Relaxed surfaces of Sc5Sb4Se (Immm)

Miller indices refer to the conventional cell with roughly a = 4.1 Å, b = 5.8 Å, c = 20.6 Å. A slab's termination, or an adsorbate's site, needn't be the most stable one. Unless it was free, the lattice is the bulk crystal's, which may come from another functional.

A (010) slab (12 Sb, 15 Sc and 3 Se atoms), relaxed in RPBE:
30
Lattice="4.1377 0 0 0 20.7909 0 0 0 20.7802" pbc="T T F"
Sb 2.069 2.071 7.321
Sb 2.069 6.315 7.254
Sb 2.069 14.476 7.254
Sb 2.069 18.719 7.321
Se 2.069 10.395 7.449
Sc 0 4.178 7.557
Sc 0 8.371 7.593
Sc 0 12.42 7.593
Sc 0 16.613 7.557
Sc 0 0 7.693
Se 0 0 10.39
Sc 2.069 2.028 10.39
Sb 0 4.121 10.39
Sc 2.069 6.215 10.39
Sb 0 8.312 10.39
Sc 2.069 10.395 10.39
Sb 0 12.479 10.39
Sc 2.069 14.576 10.39
Sb 0 16.67 10.39
Sc 2.069 18.763 10.39
Sc 0 0 13.087
Sc 0 4.178 13.223
Sc 0 8.371 13.187
Sc 0 12.42 13.187
Sc 0 16.613 13.223
Se 2.069 10.395 13.332
Sb 2.069 2.071 13.459
Sb 2.069 6.315 13.526
Sb 2.069 14.476 13.526
Sb 2.069 18.719 13.459

A (010) slab with H added as an adsorbate (1 H, 24 Sb, 30 Sc and 6 Se atoms), relaxed in RPBE with the first 40 atoms held:
61
Lattice="8.2755 0 0 0 20.7909 0 0 0 20.7802" pbc="T T F"
Sb 2.069 6.315 6.004
Sb 6.207 6.315 6.004
Sb 2.069 14.476 6.004
Sb 6.207 14.476 6.004
Sb 2.069 2.071 6.071
Sb 6.207 2.071 6.071
Sb 2.069 18.719 6.071
Sb 6.207 18.719 6.071
Se 2.069 10.395 6.199
Se 6.207 10.395 6.199
Sc 0 4.178 6.307
Sc 4.138 4.178 6.307
Sc 0 8.371 6.343
Sc 4.138 8.371 6.343
Sc 0 12.42 6.343
Sc 4.138 12.42 6.343
Sc 0 16.613 6.307
Sc 4.138 16.613 6.307
Sc 0 0 6.443
Sc 4.138 0 6.443
Se 0 0 9.14
Se 4.138 0 9.14
Sc 2.069 2.028 9.14
Sc 6.207 2.028 9.14
Sb 0 4.121 9.14
Sb 4.138 4.121 9.14
Sc 2.069 6.215 9.14
Sc 6.207 6.215 9.14
Sb 0 8.312 9.14
Sb 4.138 8.312 9.14
Sc 2.069 10.395 9.14
Sc 6.207 10.395 9.14
Sb 0 12.479 9.14
Sb 4.138 12.479 9.14
Sc 2.069 14.576 9.14
Sc 6.207 14.576 9.14
Sb 0 16.67 9.14
Sb 4.138 16.67 9.14
Sc 2.069 18.763 9.14
Sc 6.207 18.763 9.14
Sc 4.138 0 11.834
Sc 0 20.785 11.834
Sc 4.138 8.369 11.944
Sc 4.138 12.417 11.932
Sc 0 4.187 11.978
Sc 4.138 4.166 11.974
Se 2.123 10.434 11.996
Se 6.153 10.434 11.996
Sc 0 12.41 11.95
Sc 0 16.616 11.973
Sc 4.138 16.607 11.973
Sb 2.064 2.065 12.2
Sb 6.212 2.065 12.2
Sb 2.094 6.291 12.241
Sb 6.182 6.291 12.241
Sc 0 8.402 12.182
Sb 2.071 18.718 12.204
Sb 6.204 18.718 12.204
Sb 2.063 14.478 12.267
Sb 6.213 14.478 12.267
H 0 8.906 13.948

A (010) slab with H added as an adsorbate (1 H, 24 Sb, 30 Sc and 6 Se atoms), relaxed in RPBE with the first 40 atoms held:
61
Lattice="8.2755 0 0 0 20.7909 0 0 0 20.7802" pbc="T T F"
Sb 2.069 6.315 6.004
Sb 6.207 6.315 6.004
Sb 2.069 14.476 6.004
Sb 6.207 14.476 6.004
Sb 2.069 2.071 6.071
Sb 6.207 2.071 6.071
Sb 2.069 18.719 6.071
Sb 6.207 18.719 6.071
Se 2.069 10.395 6.199
Se 6.207 10.395 6.199
Sc 0 4.178 6.307
Sc 4.138 4.178 6.307
Sc 0 8.371 6.343
Sc 4.138 8.371 6.343
Sc 0 12.42 6.343
Sc 4.138 12.42 6.343
Sc 0 16.613 6.307
Sc 4.138 16.613 6.307
Sc 0 0 6.443
Sc 4.138 0 6.443
Se 0 0 9.14
Se 4.138 0 9.14
Sc 2.069 2.028 9.14
Sc 6.207 2.028 9.14
Sb 0 4.121 9.14
Sb 4.138 4.121 9.14
Sc 2.069 6.215 9.14
Sc 6.207 6.215 9.14
Sb 0 8.312 9.14
Sb 4.138 8.312 9.14
Sc 2.069 10.395 9.14
Sc 6.207 10.395 9.14
Sb 0 12.479 9.14
Sb 4.138 12.479 9.14
Sc 2.069 14.576 9.14
Sc 6.207 14.576 9.14
Sb 0 16.67 9.14
Sb 4.138 16.67 9.14
Sc 2.069 18.763 9.14
Sc 6.207 18.763 9.14
Sc 0 0.075 11.835
Sc 4.138 20.657 11.826
Sc 0 8.432 11.933
Sc 4.138 8.36 11.936
Sc 0 12.435 11.935
Sc 4.138 12.415 11.936
Sc 0 4.101 11.97
Sc 4.138 4.346 11.969
Sc 0 16.571 11.971
Sc 4.138 16.63 11.972
Se 2.075 10.403 12.083
Se 6.201 10.403 12.083
Sb 2.218 2.08 12.196
Sb 6.057 2.08 12.196
Sb 2.025 18.705 12.215
Sb 6.251 18.705 12.215
Sb 2.021 6.34 12.283
Sb 6.255 6.34 12.283
Sb 2.081 14.473 12.282
Sb 6.194 14.473 12.282
H 0 2.044 12.666

A (010) slab with OH added as an adsorbate (1 H, 1 O, 24 Sb, 30 Sc and 6 Se atoms), relaxed in RPBE with the first 40 atoms held:
62
Lattice="8.2755 0 0 0 20.7909 0 0 0 20.7802" pbc="T T F"
Sb 2.069 6.315 6.004
Sb 6.207 6.315 6.004
Sb 2.069 14.476 6.004
Sb 6.207 14.476 6.004
Sb 2.069 2.071 6.071
Sb 6.207 2.071 6.071
Sb 2.069 18.719 6.071
Sb 6.207 18.719 6.071
Se 2.069 10.395 6.199
Se 6.207 10.395 6.199
Sc 0 4.178 6.307
Sc 4.138 4.178 6.307
Sc 0 8.371 6.343
Sc 4.138 8.371 6.343
Sc 0 12.42 6.343
Sc 4.138 12.42 6.343
Sc 0 16.613 6.307
Sc 4.138 16.613 6.307
Sc 0 0 6.443
Sc 4.138 0 6.443
Se 0 0 9.14
Se 4.138 0 9.14
Sc 2.069 2.028 9.14
Sc 6.207 2.028 9.14
Sb 0 4.121 9.14
Sb 4.138 4.121 9.14
Sc 2.069 6.215 9.14
Sc 6.207 6.215 9.14
Sb 0 8.312 9.14
Sb 4.138 8.312 9.14
Sc 2.069 10.395 9.14
Sc 6.207 10.395 9.14
Sb 0 12.479 9.14
Sb 4.138 12.479 9.14
Sc 2.069 14.576 9.14
Sc 6.207 14.576 9.14
Sb 0 16.67 9.14
Sb 4.138 16.67 9.14
Sc 2.069 18.763 9.14
Sc 6.207 18.763 9.14
Sc 4.136 20.787 11.835
Sc 8.274 20.783 11.835
Sc 4.135 8.356 11.938
Sc 4.136 12.433 11.935
Sc 8.274 12.432 11.94
Sc 4.136 4.159 11.972
Sc 8.274 4.174 11.974
Se 2.118 10.437 12.002
Se 6.153 10.437 12.002
Sc 4.136 16.613 11.973
Sc 8.274 16.62 11.972
Sb 2.063 2.06 12.205
Sb 6.209 2.06 12.205
Sb 2.093 6.279 12.222
Sb 6.178 6.279 12.221
Sb 2.069 18.718 12.209
Sb 6.203 18.718 12.209
Sb 2.063 14.486 12.274
Sb 6.209 14.486 12.274
Sc 8.272 8.414 12.404
O 8.269 8.658 14.261
H 0.006 8.278 15.147

A (010) slab with OH added as an adsorbate (1 H, 1 O, 24 Sb, 30 Sc and 6 Se atoms), relaxed in RPBE with the first 40 atoms held:
62
Lattice="8.2755 0 0 0 20.7909 0 0 0 20.7802" pbc="T T F"
Sb 2.069 6.315 6.004
Sb 6.207 6.315 6.004
Sb 2.069 14.476 6.004
Sb 6.207 14.476 6.004
Sb 2.069 2.071 6.071
Sb 6.207 2.071 6.071
Sb 2.069 18.719 6.071
Sb 6.207 18.719 6.071
Se 2.069 10.395 6.199
Se 6.207 10.395 6.199
Sc 0 4.178 6.307
Sc 4.138 4.178 6.307
Sc 0 8.371 6.343
Sc 4.138 8.371 6.343
Sc 0 12.42 6.343
Sc 4.138 12.42 6.343
Sc 0 16.613 6.307
Sc 4.138 16.613 6.307
Sc 0 0 6.443
Sc 4.138 0 6.443
Se 0 0 9.14
Se 4.138 0 9.14
Sc 2.069 2.028 9.14
Sc 6.207 2.028 9.14
Sb 0 4.121 9.14
Sb 4.138 4.121 9.14
Sc 2.069 6.215 9.14
Sc 6.207 6.215 9.14
Sb 0 8.312 9.14
Sb 4.138 8.312 9.14
Sc 2.069 10.395 9.14
Sc 6.207 10.395 9.14
Sb 0 12.479 9.14
Sb 4.138 12.479 9.14
Sc 2.069 14.576 9.14
Sc 6.207 14.576 9.14
Sb 0 16.67 9.14
Sb 4.138 16.67 9.14
Sc 2.069 18.763 9.14
Sc 6.207 18.763 9.14
Sc 4.138 0 11.838
Sc 8.272 0 11.833
Se 1.783 10.395 11.848
Se 6.452 10.395 11.837
Sc 8.27 8.28 11.918
Sc 8.27 12.511 11.918
Sc 0.004 4.248 11.979
Sc 4.134 4.166 11.977
Sc 0.004 16.543 11.979
Sc 4.134 16.625 11.977
Sc 4.166 8.694 12.144
Sc 4.166 12.097 12.144
Sb 2.054 2.082 12.203
Sb 6.22 2.086 12.203
Sb 2.054 18.708 12.203
Sb 6.22 18.705 12.203
Sb 2.147 6.368 12.276
Sb 6.135 6.355 12.273
Sb 2.147 14.423 12.276
Sb 6.135 14.436 12.273
O 4.173 10.395 13.55
H 3.37 10.395 14.102

A (010) slab (24 Sb, 30 Sc and 6 Se atoms), relaxed in RPBE with the first 40 atoms held:
60
Lattice="8.2755 0 0 0 20.7909 0 0 0 20.7802" pbc="T T F"
Sb 2.069 6.315 6.004
Sb 6.207 6.315 6.004
Sb 2.069 14.476 6.004
Sb 6.207 14.476 6.004
Sb 2.069 2.071 6.071
Sb 6.207 2.071 6.071
Sb 2.069 18.719 6.071
Sb 6.207 18.719 6.071
Se 2.069 10.395 6.199
Se 6.207 10.395 6.199
Sc 0 4.178 6.307
Sc 4.138 4.178 6.307
Sc 0 8.371 6.343
Sc 4.138 8.371 6.343
Sc 0 12.42 6.343
Sc 4.138 12.42 6.343
Sc 0 16.613 6.307
Sc 4.138 16.613 6.307
Sc 0 0 6.443
Sc 4.138 0 6.443
Se 0 0 9.14
Se 4.138 0 9.14
Sc 2.069 2.028 9.14
Sc 6.207 2.028 9.14
Sb 0 4.121 9.14
Sb 4.138 4.121 9.14
Sc 2.069 6.215 9.14
Sc 6.207 6.215 9.14
Sb 0 8.312 9.14
Sb 4.138 8.312 9.14
Sc 2.069 10.395 9.14
Sc 6.207 10.395 9.14
Sb 0 12.479 9.14
Sb 4.138 12.479 9.14
Sc 2.069 14.576 9.14
Sc 6.207 14.576 9.14
Sb 0 16.67 9.14
Sb 4.138 16.67 9.14
Sc 2.069 18.763 9.14
Sc 6.207 18.763 9.14
Sc 0 20.788 11.834
Sc 4.138 20.789 11.835
Sc -0.001 8.366 11.937
Sc 4.137 8.369 11.937
Sc 0 12.418 11.937
Sc 4.137 12.418 11.937
Sc 0 4.175 11.973
Sc 4.137 4.174 11.973
Sc 0 16.611 11.973
Sc 4.138 16.611 11.973
Se 2.068 10.392 12.077
Se 6.207 10.392 12.077
Sb 2.068 2.068 12.208
Sb 6.207 2.069 12.208
Sb 2.069 18.717 12.208
Sb 6.206 18.717 12.209
Sb 2.069 6.312 12.276
Sb 6.206 6.312 12.275
Sb 2.069 14.474 12.276
Sb 6.207 14.474 12.276

A (105) slab with H added as an adsorbate (1 H, 12 Sb, 15 Sc and 3 Se atoms), relaxed in RPBE with the first 20 atoms held:
31
Lattice="5.8802 0 0 -2.9401 14.6653 0 0 0 20.8993" pbc="T T F"
Sb 0 0.12 6.052
Sb 2.94 3.033 6.089
Sb 2.94 8.797 6.067
Sb 0 11.737 6.057
Sc 2.94 0.049 6.29
Sc 2.94 11.799 6.317
Se 0 5.886 6.408
Sc 0 8.77 6.422
Sc 0 3.051 6.534
Sc 2.94 5.909 6.491
Sc 0 0.126 9.145
Sb 2.94 0.069 9.113
Se 0 2.991 9.2
Sc 2.94 2.991 9.2
Sb 0 8.82 9.244
Sc 2.94 8.873 9.226
Sc 0 11.774 9.173
Sb 2.94 11.827 9.155
Sc 0 5.856 9.254
Sb 2.94 5.912 9.286
Sc 0 2.921 11.885
Se 0 0.096 11.951
Sc 2.94 11.865 11.991
Sc 2.94 5.938 12.115
Sc 0 8.831 12.087
Sc 2.94 0.054 12.153
Sb 2.94 2.995 12.245
Sb 0 5.849 12.338
Sb 2.94 8.902 12.331
Sb 0 11.777 12.278
H 2.94 0.119 13.982

A (105) slab with H added as an adsorbate (1 H, 12 Sb, 15 Sc and 3 Se atoms), relaxed in RPBE with the first 20 atoms held:
31
Lattice="5.8802 0 0 -2.9401 14.6653 0 0 0 20.8993" pbc="T T F"
Sb 0 0.12 6.052
Sb 2.94 3.033 6.089
Sb 2.94 8.797 6.067
Sb 0 11.737 6.057
Sc 2.94 0.049 6.29
Sc 2.94 11.799 6.317
Se 0 5.886 6.408
Sc 0 8.77 6.422
Sc 0 3.051 6.534
Sc 2.94 5.909 6.491
Sc 0 0.126 9.145
Sb 2.94 0.069 9.113
Se 0 2.991 9.2
Sc 2.94 2.991 9.2
Sb 0 8.82 9.244
Sc 2.94 8.873 9.226
Sc 0 11.774 9.173
Sb 2.94 11.827 9.155
Sc 0 5.856 9.254
Sb 2.94 5.912 9.286
Se 5.657 0.213 11.832
Sc -0.051 2.949 11.863
Sc -0.385 14.556 12.026
Sc 2.931 5.912 12.12
Sc 0.021 8.784 12.079
Sb 0.383 11.69 12.145
Sc 3.332 12.005 12.078
Sb 2.882 2.885 12.265
Sb 2.987 8.91 12.335
Sb -0.006 5.835 12.363
H -1.457 13.317 13.185

A (105) slab with OH added as an adsorbate (1 H, 1 O, 12 Sb, 15 Sc and 3 Se atoms), relaxed in RPBE with the first 20 atoms held:
32
Lattice="5.8802 0 0 -2.9401 14.6653 0 0 0 20.8993" pbc="T T F"
Sb 0 0.12 6.052
Sb 2.94 3.033 6.089
Sb 2.94 8.797 6.067
Sb 0 11.737 6.057
Sc 2.94 0.049 6.29
Sc 2.94 11.799 6.317
Se 0 5.886 6.408
Sc 0 8.77 6.422
Sc 0 3.051 6.534
Sc 2.94 5.909 6.491
Sc 0 0.126 9.145
Sb 2.94 0.069 9.113
Se 0 2.991 9.2
Sc 2.94 2.991 9.2
Sb 0 8.82 9.244
Sc 2.94 8.873 9.226
Sc 0 11.774 9.173
Sb 2.94 11.827 9.155
Sc 0 5.856 9.254
Sb 2.94 5.912 9.286
Sc 0 2.927 11.868
Se 0 0.1 11.958
Sc 2.94 11.867 11.981
Sc 2.94 5.96 12.111
Sc 0 8.823 12.081
Sb 2.94 3.021 12.212
Sb 0 11.761 12.238
Sb 0 5.851 12.345
Sb 2.94 8.911 12.339
Sc 2.94 0.059 12.405
O 2.94 0.099 14.269
H 2.94 0.49 15.15

A (105) slab (12 Sb, 15 Sc and 3 Se atoms), relaxed in RPBE with the first 20 atoms held:
30
Lattice="5.8802 0 0 -2.9401 14.6653 0 0 0 20.8993" pbc="T T F"
Sb 0 0.12 6.052
Sb 2.94 3.033 6.089
Sb 2.94 8.797 6.067
Sb 0 11.737 6.057
Sc 2.94 0.049 6.29
Sc 2.94 11.799 6.317
Se 0 5.886 6.408
Sc 0 8.77 6.422
Sc 0 3.051 6.534
Sc 2.94 5.909 6.491
Sc 0 0.126 9.145
Sb 2.94 0.069 9.113
Se 0 2.991 9.2
Sc 2.94 2.991 9.2
Sb 0 8.82 9.244
Sc 2.94 8.873 9.226
Sc 0 11.774 9.173
Sb 2.94 11.827 9.155
Sc 0 5.856 9.254
Sb 2.94 5.912 9.286
Sc 2.94 0.079 11.909
Sc 0 2.94 11.867
Se 0 0.109 11.997
Sc 2.94 11.887 11.979
Sc 2.94 5.946 12.111
Sc 0 8.857 12.084
Sb 2.94 2.959 12.303
Sb 2.94 8.92 12.345
Sb 0 11.859 12.338
Sb 0 5.871 12.352

A (010) slab (12 Sb, 15 Sc and 3 Se atoms), relaxed in r2SCAN:
30
Lattice="4.0925 0 0 0 20.5508 0 0 0 20.7133" pbc="T T F"
Sb 2.046 2.048 7.334
Sb 2.046 6.243 7.267
Sb 2.046 14.308 7.267
Sb 2.046 18.503 7.334
Sc 0 4.13 7.546
Se 2.046 10.275 7.469
Sc 0 16.421 7.546
Sc 0 8.277 7.583
Sc 0 12.274 7.583
Sc 0 0 7.678
Se 0 0 10.357
Sc 2.046 2.006 10.357
Sb 0 4.076 10.357
Sc 2.046 6.149 10.357
Sb 0 8.22 10.357
Sc 2.046 10.275 10.357
Sb 0 12.331 10.357
Sc 2.046 14.402 10.357
Sb 0 16.475 10.357
Sc 2.046 18.545 10.357
Sc 0 0 13.036
Sc 0 8.277 13.13
Sc 0 12.274 13.13
Sc 0 4.13 13.167
Se 2.046 10.275 13.245
Sc 0 16.421 13.167
Sb 2.046 2.048 13.379
Sb 2.046 6.243 13.447
Sb 2.046 14.308 13.447
Sb 2.046 18.503 13.379

A (010) slab with O added as an adsorbate (1 O, 24 Sb, 30 Sc and 6 Se atoms), relaxed in r2SCAN with the first 40 atoms held:
61
Lattice="8.1849 0 0 0 20.5508 0 0 0 20.7133" pbc="T T F"
Sb 2.046 6.243 6.017
Sb 6.139 6.243 6.017
Sb 2.046 14.308 6.017
Sb 6.139 14.308 6.017
Sb 2.046 2.048 6.084
Sb 6.139 2.048 6.084
Sb 2.046 18.503 6.084
Sb 6.139 18.503 6.084
Se 2.046 10.275 6.219
Se 6.139 10.275 6.219
Sc 0 4.13 6.296
Sc 4.092 4.13 6.296
Sc 0 8.277 6.333
Sc 4.092 8.277 6.333
Sc 0 12.274 6.333
Sc 4.092 12.274 6.333
Sc 0 16.421 6.296
Sc 4.092 16.421 6.296
Sc 0 0 6.428
Sc 4.092 0 6.428
Se 0 0 9.107
Se 4.092 0 9.107
Sc 2.046 2.006 9.107
Sc 6.139 2.006 9.107
Sb 0 4.076 9.107
Sb 4.092 4.076 9.107
Sc 2.046 6.149 9.107
Sc 6.139 6.149 9.107
Sb 0 8.22 9.107
Sb 4.092 8.22 9.107
Sc 2.046 10.275 9.107
Sc 6.139 10.275 9.107
Sb 0 12.331 9.107
Sb 4.092 12.331 9.107
Sc 2.046 14.402 9.107
Sc 6.139 14.402 9.107
Sb 0 16.475 9.107
Sb 4.092 16.475 9.107
Sc 2.046 18.545 9.107
Sc 6.139 18.545 9.107
Se 2.353 10.276 11.734
Se 5.838 10.278 11.735
Sc 0.002 0.001 11.791
Sc 4.095 0.001 11.787
Sc 0.002 4.127 11.926
Sc 4.095 4.205 11.933
Sc 4.095 8.179 11.871
Sc 4.094 12.375 11.872
Sc 4.094 16.348 11.934
Sc 0.002 16.426 11.926
Sb 2.061 2.06 12.119
Sb 6.128 2.06 12.119
Sb 2.061 18.493 12.119
Sb 6.128 18.493 12.119
Sb 1.982 6.278 12.187
Sb 6.208 6.278 12.187
Sc 0.003 8.694 12.216
Sc 0.002 11.858 12.217
Sb 1.981 14.275 12.187
Sb 6.208 14.275 12.187
O 0.003 10.275 13.294

A (010) slab (24 Sb, 30 Sc and 6 Se atoms), relaxed in r2SCAN with the first 40 atoms held:
60
Lattice="8.1849 0 0 0 20.5508 0 0 0 20.7133" pbc="T T F"
Sb 2.046 6.243 6.017
Sb 6.139 6.243 6.017
Sb 2.046 14.308 6.017
Sb 6.139 14.308 6.017
Sb 2.046 2.048 6.084
Sb 6.139 2.048 6.084
Sb 2.046 18.503 6.084
Sb 6.139 18.503 6.084
Se 2.046 10.275 6.219
Se 6.139 10.275 6.219
Sc 0 4.13 6.296
Sc 4.092 4.13 6.296
Sc 0 8.277 6.333
Sc 4.092 8.277 6.333
Sc 0 12.274 6.333
Sc 4.092 12.274 6.333
Sc 0 16.421 6.296
Sc 4.092 16.421 6.296
Sc 0 0 6.428
Sc 4.092 0 6.428
Se 0 0 9.107
Se 4.092 0 9.107
Sc 2.046 2.006 9.107
Sc 6.139 2.006 9.107
Sb 0 4.076 9.107
Sb 4.092 4.076 9.107
Sc 2.046 6.149 9.107
Sc 6.139 6.149 9.107
Sb 0 8.22 9.107
Sb 4.092 8.22 9.107
Sc 2.046 10.275 9.107
Sc 6.139 10.275 9.107
Sb 0 12.331 9.107
Sb 4.092 12.331 9.107
Sc 2.046 14.402 9.107
Sc 6.139 14.402 9.107
Sb 0 16.475 9.107
Sb 4.092 16.475 9.107
Sc 2.046 18.545 9.107
Sc 6.139 18.545 9.107
Sc 0.001 0.001 11.783
Sc 4.093 0.001 11.786
Sc 0.001 4.132 11.916
Sc 4.093 4.13 11.916
Sc 0.001 8.279 11.878
Sc 4.094 8.279 11.878
Sc 0 12.272 11.879
Sc 4.093 12.275 11.879
Sc 0.001 16.421 11.916
Sc 4.093 16.423 11.916
Se 2.047 10.276 11.999
Se 6.14 10.278 11.999
Sb 2.047 2.05 12.128
Sb 6.14 2.05 12.128
Sb 2.047 18.503 12.128
Sb 6.139 18.503 12.128
Sb 2.048 6.246 12.196
Sb 6.139 6.245 12.195
Sb 2.047 14.307 12.195
Sb 6.139 14.308 12.196

A (105) slab (12 Sb, 15 Sc and 3 Se atoms), relaxed in r2SCAN:
30
Lattice="5.8133 0 0 -2.9066 14.5004 0 0 0 20.824" pbc="T T F"
Sb 0 0.11 7.314
Sb 2.907 2.994 7.348
Sb 2.907 8.689 7.325
Sb 0 11.6 7.317
Sc 2.907 0.044 7.53
Sc 2.907 11.658 7.556
Se 0 5.814 7.654
Sc 2.907 5.836 7.722
Sc 0 8.665 7.654
Sc 0 3.01 7.765
Sb 2.907 0.065 10.331
Sc 0 0.116 10.355
Se 0 2.95 10.412
Sc 2.907 2.95 10.412
Sc 2.907 8.763 10.439
Sc 0 11.638 10.385
Sb 2.907 11.685 10.371
Sc 0 5.784 10.469
Sb 2.907 5.836 10.493
Sb 0 8.716 10.453
Sc 2.907 0.064 13.102
Sc 0 2.89 13.059
Se 0 0.087 13.17
Sc 2.907 11.735 13.17
Sc 2.907 5.856 13.294
Sc 0 8.743 13.268
Sb 2.907 2.906 13.476
Sb 0 5.79 13.51
Sb 2.907 8.8 13.507
Sb 0 11.711 13.499

A (105) slab with O added as an adsorbate (1 O, 24 Sb, 30 Sc and 6 Se atoms), relaxed in r2SCAN with the first 40 atoms held:
61
Lattice="11.6265 0 0 -2.9066 14.5004 0 0 0 20.824" pbc="T T F"
Sb 0 0.11 6.064
Sb 5.813 0.11 6.064
Sb 2.907 2.994 6.098
Sb 8.72 2.994 6.098
Sb 2.907 8.689 6.075
Sb 8.72 8.689 6.075
Sb 0 11.6 6.067
Sb 5.813 11.6 6.067
Sc 2.907 0.044 6.28
Sc 8.72 0.044 6.28
Sc 2.907 11.658 6.306
Sc 8.72 11.658 6.306
Se 0 5.814 6.404
Se 5.813 5.814 6.404
Sc 0 8.665 6.404
Sc 5.813 8.665 6.404
Sc 0 3.01 6.515
Sc 5.813 3.01 6.515
Sc 2.907 5.836 6.472
Sc 8.72 5.836 6.472
Sc 0 0.116 9.105
Sb 2.907 0.065 9.081
Sc 5.813 0.116 9.105
Sb 8.72 0.065 9.081
Sc 0 11.638 9.135
Sc 5.813 11.638 9.135
Sb 2.907 11.685 9.121
Sb 8.72 11.685 9.121
Se 0 2.95 9.162
Sc 2.907 2.95 9.162
Se 5.813 2.95 9.162
Sc 8.72 2.95 9.162
Sc 0 5.784 9.219
Sb 2.907 5.836 9.243
Sc 5.813 5.784 9.219
Sb 8.72 5.836 9.243
Sb 0 8.716 9.203
Sb 5.813 8.716 9.203
Sc 2.907 8.763 9.189
Sc 8.72 8.763 9.189
Se 6.146 0.41 11.7
Sc 0.048 2.817 11.82
Sc 5.855 3.036 11.807
Se 11.529 0.049 11.889
Sc 8.833 0.111 11.856
Sc 8.501 11.726 11.912
Sc 8.721 5.873 12.048
Sc -0.026 8.606 12.018
Sc 5.771 8.785 12.03
Sb -0.319 11.45 12.006
Sc 2.912 5.715 12.061
Sb 2.961 2.726 12.21
Sb 8.776 2.963 12.203
Sc 2.65 11.623 12.202
Sb 5.648 11.734 12.234
Sb 0.007 5.693 12.259
Sb 5.811 5.86 12.261
Sb 2.868 8.661 12.282
Sb 8.668 8.78 12.253
Sc 0.74 14.161 12.254
O 1.837 12.999 13.264

A (105) slab with O added as an adsorbate (1 O, 24 Sb, 30 Sc and 6 Se atoms), relaxed in r2SCAN with the first 40 atoms held:
61
Lattice="11.6265 0 0 -2.9066 14.5004 0 0 0 20.824" pbc="T T F"
Sb 0 0.11 6.064
Sb 5.813 0.11 6.064
Sb 2.907 2.994 6.098
Sb 8.72 2.994 6.098
Sb 2.907 8.689 6.075
Sb 8.72 8.689 6.075
Sb 0 11.6 6.067
Sb 5.813 11.6 6.067
Sc 2.907 0.044 6.28
Sc 8.72 0.044 6.28
Sc 2.907 11.658 6.306
Sc 8.72 11.658 6.306
Se 0 5.814 6.404
Se 5.813 5.814 6.404
Sc 0 8.665 6.404
Sc 5.813 8.665 6.404
Sc 0 3.01 6.515
Sc 5.813 3.01 6.515
Sc 2.907 5.836 6.472
Sc 8.72 5.836 6.472
Sc 0 0.116 9.105
Sb 2.907 0.065 9.081
Sc 5.813 0.116 9.105
Sb 8.72 0.065 9.081
Sc 0 11.638 9.135
Sc 5.813 11.638 9.135
Sb 2.907 11.685 9.121
Sb 8.72 11.685 9.121
Se 0 2.95 9.162
Sc 2.907 2.95 9.162
Se 5.813 2.95 9.162
Sc 8.72 2.95 9.162
Sc 0 5.784 9.219
Sb 2.907 5.836 9.243
Sc 5.813 5.784 9.219
Sb 8.72 5.836 9.243
Sb 0 8.716 9.203
Sb 5.813 8.716 9.203
Sc 2.907 8.763 9.189
Sc 8.72 8.763 9.189
Sc 8.753 0.135 11.846
Se 5.988 0.258 11.823
Sc 0.038 2.827 11.803
Sc 5.852 2.982 11.801
Se 11.577 0.079 11.931
Sc 8.394 11.873 11.901
Sc 0.346 14.374 11.914
Sc 2.958 5.791 12.047
Sc 8.759 5.901 12.039
Sc 0.127 8.49 12.008
Sc 5.86 8.793 12.013
Sc 2.661 11.793 11.991
Sb 2.953 2.812 12.214
Sb 8.757 2.969 12.21
Sb 8.793 8.883 12.227
Sb 0.042 5.67 12.294
Sb 5.855 5.859 12.27
Sb 2.956 8.793 12.264
Sb -0.421 11.319 12.257
Sb 5.603 11.757 12.271
O 1.11 12.777 12.823

A (105) slab (24 Sb, 30 Sc and 6 Se atoms), relaxed in r2SCAN with the first 40 atoms held:
60
Lattice="11.6265 0 0 -2.9066 14.5004 0 0 0 20.824" pbc="T T F"
Sb 0 0.11 6.064
Sb 5.813 0.11 6.064
Sb 2.907 2.994 6.098
Sb 8.72 2.994 6.098
Sb 2.907 8.689 6.075
Sb 8.72 8.689 6.075
Sb 0 11.6 6.067
Sb 5.813 11.6 6.067
Sc 2.907 0.044 6.28
Sc 8.72 0.044 6.28
Sc 2.907 11.658 6.306
Sc 8.72 11.658 6.306
Se 0 5.814 6.404
Se 5.813 5.814 6.404
Sc 0 8.665 6.404
Sc 5.813 8.665 6.404
Sc 0 3.01 6.515
Sc 5.813 3.01 6.515
Sc 2.907 5.836 6.472
Sc 8.72 5.836 6.472
Sc 0 0.116 9.105
Sb 2.907 0.065 9.081
Sc 5.813 0.116 9.105
Sb 8.72 0.065 9.081
Sc 0 11.638 9.135
Sc 5.813 11.638 9.135
Sb 2.907 11.685 9.121
Sb 8.72 11.685 9.121
Se 0 2.95 9.162
Sc 2.907 2.95 9.162
Se 5.813 2.95 9.162
Sc 8.72 2.95 9.162
Sc 0 5.784 9.219
Sb 2.907 5.836 9.243
Sc 5.813 5.784 9.219
Sb 8.72 5.836 9.243
Sb 0 8.716 9.203
Sb 5.813 8.716 9.203
Sc 2.907 8.763 9.189
Sc 8.72 8.763 9.189
Sc -0.003 2.894 11.81
Sc 5.811 2.893 11.809
Se -0.006 0.088 11.919
Sc 2.898 0.065 11.853
Se 5.811 0.088 11.918
Sc 8.712 0.067 11.852
Sc 2.904 11.737 11.92
Sc 8.715 11.734 11.92
Sc 2.904 5.858 12.045
Sc 8.717 5.858 12.045
Sc -0.002 8.744 12.019
Sc 5.811 8.745 12.019
Sb 2.904 2.908 12.224
Sb 8.717 2.909 12.224
Sb -0.003 5.793 12.263
Sb 5.811 5.794 12.263
Sb 2.903 8.804 12.257
Sb 8.717 8.802 12.258
Sb -0.004 11.713 12.25
Sb 5.809 11.713 12.25
